Relaxed surfaces of Ti3NC2 (P-3m1)

Miller indices refer to the conventional cell with roughly a = 3.0 Å, c = 7.5 Å. A slab's termination, or an adsorbate's site, needn't be the most stable one. Unless it was free, the lattice is the bulk crystal's, which may come from another functional.

A (10-12) slab (8 C, 4 N and 12 Ti atoms), relaxed in r2SCAN:
24
Lattice="3.0358 0 0 0 9.1193 0 0 0 21.1762" pbc="T T F"
C 1.518 4.552 7.302
N 1.518 1.518 7.39
Ti 0 6.084 7.432
C 1.518 7.644 7.352
Ti 0 0.007 7.512
Ti 0 3.049 7.456
N 0 0.011 9.493
Ti 1.518 1.567 9.544
C 0 3.036 9.49
Ti 1.518 4.572 9.527
C 0 6.108 9.497
Ti 1.518 7.575 9.536
Ti 0 0.052 11.64
Ti 0 3.055 11.649
Ti 0 6.06 11.632
C 1.518 1.519 11.68
C 1.518 4.591 11.686
N 1.518 7.616 11.683
Ti 1.518 1.543 13.744
Ti 1.518 4.578 13.72
Ti 1.518 7.62 13.664
N 0 6.109 13.787
C 0 9.102 13.824
C 0 3.075 13.874

A (10-12) slab with H added as an adsorbate (16 C, 1 H, 8 N and 24 Ti atoms), relaxed in r2SCAN with the first 24 atoms held:
49
Lattice="6.0716 0 0 0 9.1193 0 0 0 21.1762" pbc="T T F"
N 1.518 1.518 6.14
N 4.554 1.518 6.14
C 1.518 4.552 6.052
C 4.554 4.552 6.052
C 1.518 7.644 6.102
C 4.554 7.644 6.102
Ti 0 3.049 6.206
Ti 3.036 3.049 6.206
Ti 0 6.084 6.182
Ti 3.036 6.084 6.182
Ti 0 0.007 6.262
Ti 3.036 0.007 6.262
N 0 0.011 8.243
N 3.036 0.011 8.243
C 0 3.036 8.24
C 3.036 3.036 8.24
C 0 6.108 8.247
C 3.036 6.108 8.247
Ti 1.518 1.567 8.294
Ti 4.554 1.567 8.294
Ti 1.518 4.572 8.277
Ti 4.554 4.572 8.277
Ti 1.518 7.575 8.286
Ti 4.554 7.575 8.286
Ti 0 0.047 10.38
Ti 3.036 0.039 10.367
C 1.516 1.521 10.433
C 4.555 1.521 10.433
Ti 0 3.047 10.402
Ti 3.036 3.055 10.397
C 1.515 4.591 10.444
C 4.557 4.591 10.444
Ti 0 6.068 10.378
Ti 3.036 6.073 10.368
N 1.516 7.616 10.431
N 4.555 7.616 10.431
Ti 1.51 7.624 12.407
Ti 4.561 7.624 12.407
Ti 1.548 1.511 12.473
Ti 4.523 1.511 12.473
Ti 1.553 4.617 12.456
Ti 4.519 4.617 12.456
N 0 6.128 12.532
C 3.036 3.087 12.617
N 3.036 6.109 12.551
C 0 9.102 12.573
C 3.036 9.114 12.576
C 0 3.099 12.695
H 0 2.734 13.755

A (10-12) slab with Cl added as an adsorbate (16 C, 1 Cl, 8 N and 24 Ti atoms), relaxed in r2SCAN with the first 24 atoms held:
49
Lattice="6.0716 0 0 0 9.1193 0 0 0 21.1762" pbc="T T F"
N 1.518 1.518 6.14
N 4.554 1.518 6.14
C 1.518 4.552 6.052
C 4.554 4.552 6.052
C 1.518 7.644 6.102
C 4.554 7.644 6.102
Ti 0 3.049 6.206
Ti 3.036 3.049 6.206
Ti 0 6.084 6.182
Ti 3.036 6.084 6.182
Ti 0 0.007 6.262
Ti 3.036 0.007 6.262
N 0 0.011 8.243
N 3.036 0.011 8.243
C 0 3.036 8.24
C 3.036 3.036 8.24
C 0 6.108 8.247
C 3.036 6.108 8.247
Ti 1.518 1.567 8.294
Ti 4.554 1.567 8.294
Ti 1.518 4.572 8.277
Ti 4.554 4.572 8.277
Ti 1.518 7.575 8.286
Ti 4.554 7.575 8.286
Ti 0.02 0.03 10.419
Ti 3.016 0.03 10.419
C 1.518 1.515 10.436
C 4.554 1.515 10.423
Ti 0 3.06 10.396
Ti 3.035 3.06 10.396
C 1.518 4.597 10.438
C 4.554 4.594 10.427
Ti 0.017 6.083 10.4
Ti 3.019 6.083 10.4
N 1.518 7.621 10.413
N 4.554 7.622 10.443
Ti 4.554 7.615 12.432
Ti 4.554 1.547 12.49
Ti 1.518 1.559 12.503
Ti 1.518 4.588 12.479
Ti 4.554 4.588 12.459
N 3.057 6.102 12.497
N 6.051 6.102 12.497
C 0.001 3.078 12.615
C 3.035 3.078 12.615
C 3.044 9.116 12.562
C 6.064 9.116 12.562
Ti 1.518 7.629 12.73
Cl 1.518 7.36 15.009

A (10-12) slab (16 C, 8 N and 24 Ti atoms), relaxed in HSE06+D4 with the first 24 atoms held:
48
Lattice="6.0716 0 0 0 9.1193 0 0 0 21.1762" pbc="T T F"
N 1.518 1.518 6.14
N 4.554 1.518 6.14
C 1.518 4.552 6.052
C 4.554 4.552 6.052
C 1.518 7.644 6.102
C 4.554 7.644 6.102
Ti 0 3.049 6.206
Ti 3.036 3.049 6.206
Ti 0 6.084 6.182
Ti 3.036 6.084 6.182
Ti 0 0.007 6.262
Ti 3.036 0.007 6.262
N 0 0.011 8.243
N 3.036 0.011 8.243
C 0 3.036 8.24
C 3.036 3.036 8.24
C 0 6.108 8.247
C 3.036 6.108 8.247
Ti 1.518 1.567 8.294
Ti 4.554 1.567 8.294
Ti 1.518 4.572 8.277
Ti 4.554 4.572 8.277
Ti 1.518 7.575 8.286
Ti 4.554 7.575 8.286
Ti 0 0.056 10.355
Ti 3.036 0.056 10.355
C 1.518 1.518 10.395
C 4.554 1.518 10.395
Ti 0 3.053 10.368
Ti 3.036 3.053 10.368
C 1.518 4.591 10.403
C 4.554 4.591 10.403
Ti 0 6.053 10.352
Ti 3.036 6.053 10.352
N 1.518 7.617 10.398
N 4.554 7.617 10.398
Ti 1.518 1.543 12.436
Ti 4.554 1.543 12.436
Ti 1.518 4.569 12.412
Ti 4.554 4.569 12.412
Ti 1.518 7.626 12.353
Ti 4.554 7.626 12.353
N 0 6.111 12.47
N 3.036 6.111 12.47
C 0 9.099 12.51
C 3.036 9.099 12.51
C 0 3.076 12.562
C 3.036 3.076 12.562

A (10-12) slab with H added as an adsorbate (16 C, 1 H, 8 N and 24 Ti atoms), relaxed in HSE06+D4 with the first 24 atoms held:
49
Lattice="6.0716 0 0 0 9.1193 0 0 0 21.1762" pbc="T T F"
N 1.518 1.518 6.14
N 4.554 1.518 6.14
C 1.518 4.552 6.052
C 4.554 4.552 6.052
C 1.518 7.644 6.102
C 4.554 7.644 6.102
Ti 0 3.049 6.206
Ti 3.036 3.049 6.206
Ti 0 6.084 6.182
Ti 3.036 6.084 6.182
Ti 0 0.007 6.262
Ti 3.036 0.007 6.262
N 0 0.011 8.243
N 3.036 0.011 8.243
C 0 3.036 8.24
C 3.036 3.036 8.24
C 0 6.108 8.247
C 3.036 6.108 8.247
Ti 1.518 1.567 8.294
Ti 4.554 1.567 8.294
Ti 1.518 4.572 8.277
Ti 4.554 4.572 8.277
Ti 1.518 7.575 8.286
Ti 4.554 7.575 8.286
Ti 3.036 0.044 10.332
Ti 0 0.051 10.344
Ti 0 6.062 10.348
Ti 3.036 6.069 10.338
C 1.516 1.52 10.4
C 4.555 1.52 10.4
Ti 0 3.045 10.373
Ti 3.036 3.054 10.364
C 1.515 4.591 10.411
C 4.556 4.591 10.411
N 1.516 7.616 10.395
N 4.555 7.616 10.395
Ti 1.507 7.63 12.343
Ti 4.564 7.63 12.343
Ti 1.551 1.509 12.413
Ti 4.52 1.509 12.413
Ti 1.557 4.613 12.396
Ti 4.515 4.613 12.396
N 0 6.131 12.468
N 3.036 6.108 12.483
C 0 9.098 12.508
C 3.036 9.113 12.508
C 0 3.1 12.619
C 3.036 3.089 12.554
H 0 2.747 13.683

A (10-12) slab with Cl added as an adsorbate (16 C, 1 Cl, 8 N and 24 Ti atoms), relaxed in HSE06+D4 with the first 24 atoms held:
49
Lattice="6.0716 0 0 0 9.1193 0 0 0 21.1762" pbc="T T F"
N 1.518 1.518 6.14
N 4.554 1.518 6.14
C 1.518 4.552 6.052
C 4.554 4.552 6.052
C 1.518 7.644 6.102
C 4.554 7.644 6.102
Ti 0 3.049 6.206
Ti 3.036 3.049 6.206
Ti 0 6.084 6.182
Ti 3.036 6.084 6.182
Ti 0 0.007 6.262
Ti 3.036 0.007 6.262
N 0 0.011 8.243
N 3.036 0.011 8.243
C 0 3.036 8.24
C 3.036 3.036 8.24
C 0 6.108 8.247
C 3.036 6.108 8.247
Ti 1.518 1.567 8.294
Ti 4.554 1.567 8.294
Ti 1.518 4.572 8.277
Ti 4.554 4.572 8.277
Ti 1.518 7.575 8.286
Ti 4.554 7.575 8.286
Ti 0.02 0.037 10.385
Ti 3.016 0.037 10.385
C 1.518 1.515 10.4
C 4.554 1.515 10.384
Ti 0.001 3.06 10.362
Ti 3.035 3.06 10.362
C 1.518 4.596 10.403
C 4.554 4.593 10.391
Ti 0.017 6.075 10.37
Ti 3.019 6.075 10.37
N 1.518 7.624 10.377
N 4.554 7.625 10.404
Ti 4.554 1.55 12.431
Ti 1.518 1.562 12.443
Ti 1.518 4.58 12.419
Ti 4.554 4.581 12.401
N 3.059 6.104 12.429
N 6.048 6.104 12.429
Ti 4.554 7.622 12.367
C 3.046 9.115 12.494
C 6.061 9.115 12.494
C 0.001 3.08 12.557
C 3.035 3.08 12.557
Ti 1.518 7.637 12.641
Cl 1.518 7.374 14.908
